Relaxed structures: R-3m RbErS2(10-14) on Fd-3m Ge(110)

2 cells of RbErS2(10-14) on 3 of Ge(110), with [1-210] along [1-10]; the film is strained by +0.0% and −4.6% in the plane and +1.4% along its normal. The learned potential PET-MAD placed the film on the substrate, for up to three pairs of terminations. DFT then relaxed up to 6 Å on each side of the interface, with the rest of the substrate held and the rest of the film rigid, and the same atoms of each slab alone.

The interface (14 Er, 66 Ge, 6 H, 14 Rb and 28 S atoms), relaxed in r2SCAN+rVV10:
128
Lattice="4.0008 0 0 0 16.974 0 0 0 56" pbc="T T F"
H 0.011 1.942 6.577
H 2.002 5.136 6.573
H 0.011 7.6 6.577
H 2.002 10.793 6.573
H 0.011 13.258 6.577
H 2.002 16.451 6.573
Ge 0.004 2.852 7.819
Ge 2.004 4.229 7.819
Ge 0.004 8.509 7.819
Ge 2.004 9.887 7.819
Ge 0.004 14.168 7.819
Ge 2.004 15.545 7.819
Ge 2.004 0.001 9.79
Ge 0.004 1.418 9.79
Ge 2.004 5.659 9.79
Ge 0.004 7.076 9.79
Ge 2.004 11.317 9.79
Ge 0.004 12.734 9.79
Ge 0.002 2.829 11.793
Ge 2.003 4.246 11.792
Ge 0.002 8.487 11.793
Ge 2.003 9.904 11.792
Ge 0.002 14.145 11.793
Ge 2.003 15.562 11.792
Ge 2 0 13.793
Ge 0 1.415 13.793
Ge 2 5.658 13.793
Ge 0 7.072 13.793
Ge 2 11.316 13.793
Ge 0 12.73 13.793
Ge 0 2.829 15.793
Ge 2 4.244 15.793
Ge 0 8.487 15.793
Ge 2 9.902 15.793
Ge 0 14.145 15.793
Ge 2 15.559 15.793
Ge 2 0 17.794
Ge 0 1.415 17.794
Ge 2 5.658 17.794
Ge 0 7.072 17.794
Ge 2 11.316 17.794
Ge 0 12.73 17.794
Ge 0 2.829 19.794
Ge 2 4.244 19.794
Ge 0 8.487 19.794
Ge 2 9.902 19.794
Ge 0 14.145 19.794
Ge 2 15.559 19.794
Ge 2 0 21.795
Ge 0 1.415 21.795
Ge 2 5.658 21.795
Ge 0 7.072 21.795
Ge 2 11.316 21.795
Ge 0 12.73 21.795
Ge 3.978 2.845 23.767
Ge 1.988 4.253 23.803
Ge 0.006 8.477 23.809
Ge 2.001 9.897 23.787
Ge 0.003 14.126 23.844
Ge 1.998 15.552 23.808
Ge 1.896 0.044 25.752
Ge 3.929 1.464 25.756
Ge 0.049 7.036 25.79
Ge 2.012 11.316 25.824
Ge 2.053 5.609 25.861
Ge 3.975 12.746 25.924
Ge 2.265 9.446 27.329
Ge 2.121 4.021 27.753
Ge 3.636 14.438 27.751
Ge 0.062 2.56 27.928
Ge 1.682 15.922 27.928
Ge 0.27 8.207 27.989
S 2.589 5.148 29.852
S 3.198 13.518 29.993
Rb 0.904 10.913 30.163
Er 0.661 6.82 30.658
Er 1.137 15.291 30.743
Rb 1.141 2.456 30.949
S 3.14 0.005 31.215
S 2.701 8.543 31.164
S 0.827 6.334 33.337
S 1.016 14.815 33.424
Rb 2.944 12.326 33.597
Er 2.847 8.163 33.799
Er 2.998 16.623 33.834
Rb 2.903 3.917 33.869
S 0.973 1.468 34.134
S 0.869 9.936 34.119
S 2.922 7.944 36.536
S 2.922 16.431 36.536
Er 0.92 1.305 36.81
Rb 0.921 5.551 36.812
Er 0.92 9.792 36.81
Rb 0.921 14.038 36.812
S 2.92 3.156 37.09
S 2.92 11.643 37.09
S 0.921 1.171 39.536
S 0.921 9.658 39.536
Er 2.921 3.019 39.811
Rb 2.921 7.264 39.813
Er 2.921 11.506 39.811
Rb 2.921 15.751 39.813
S 0.919 4.87 40.09
S 0.919 13.357 40.09
S 2.922 2.885 42.537
S 2.922 11.372 42.537
Rb 0.921 0.491 42.814
Er 0.92 4.733 42.811
Rb 0.921 8.978 42.814
Er 0.92 13.22 42.811
S 2.92 6.583 43.091
S 2.92 15.07 43.091
S 0.92 4.622 45.583
S 0.92 13.109 45.583
Er 2.92 6.411 45.848
Er 2.92 14.898 45.848
Rb 2.921 2.243 45.914
Rb 2.921 10.73 45.914
S 0.918 8.278 46.017
S 0.918 16.765 46.017
S 2.92 6.409 48.625
S 2.92 14.896 48.625
Er 0.919 8.289 48.658
Er 0.919 16.776 48.658
S 2.92 1.486 49.167
S 2.92 9.973 49.167
Rb 0.922 3.991 49.337
Rb 0.922 12.478 49.337

The strained slab of R-3m RbErS2(10-14) alone (14 Er, 14 Rb and 28 S atoms), relaxed in r2SCAN+rVV10:
56
Lattice="4.0008 0 0 0 16.974 0 0 0 33.6" pbc="T T F"
Rb 0.899 2.099 7.345
Rb 0.899 10.586 7.345
S 2.899 4.636 7.509
S 2.899 13.123 7.509
Er 0.899 6.299 8.03
Er 0.899 14.786 8.03
S 2.899 8.149 8.055
S 2.899 16.636 8.055
S 0.899 6.299 10.622
S 0.899 14.786 10.622
Rb 2.899 3.822 10.74
Rb 2.899 12.309 10.74
Er 2.899 8.144 10.797
Er 2.899 16.631 10.797
S 0.899 1.421 11.056
S 0.899 9.908 11.056
S 2.9 7.96 13.519
S 2.9 16.447 13.519
Er 0.898 1.321 13.793
Rb 0.899 5.566 13.796
Er 0.898 9.808 13.793
Rb 0.899 14.053 13.796
S 2.898 3.172 14.073
S 2.898 11.659 14.073
S 0.899 1.187 16.52
S 0.899 9.674 16.52
Er 2.899 3.035 16.794
Rb 2.9 7.28 16.796
Er 2.899 11.522 16.794
Rb 2.9 15.767 16.796
S 0.897 4.885 17.074
S 0.897 13.372 17.074
S 2.9 2.9 19.52
S 2.9 11.387 19.52
Rb 0.899 0.507 19.797
Er 0.898 4.748 19.794
Rb 0.899 8.994 19.797
Er 0.898 13.235 19.794
S 2.898 6.599 20.074
S 2.898 15.086 20.074
S 0.898 4.637 22.567
S 0.898 13.124 22.567
Er 2.898 6.426 22.832
Er 2.898 14.913 22.832
Rb 2.899 2.258 22.897
Rb 2.899 10.745 22.897
S 0.896 8.294 23.001
S 0.896 16.781 23.001
S 2.897 6.424 25.608
Er 0.897 8.304 25.641
S 2.897 14.911 25.608
Er 0.897 16.791 25.641
S 2.898 1.502 26.15
S 2.898 9.989 26.15
Rb 0.9 4.006 26.32
Rb 0.9 12.493 26.32
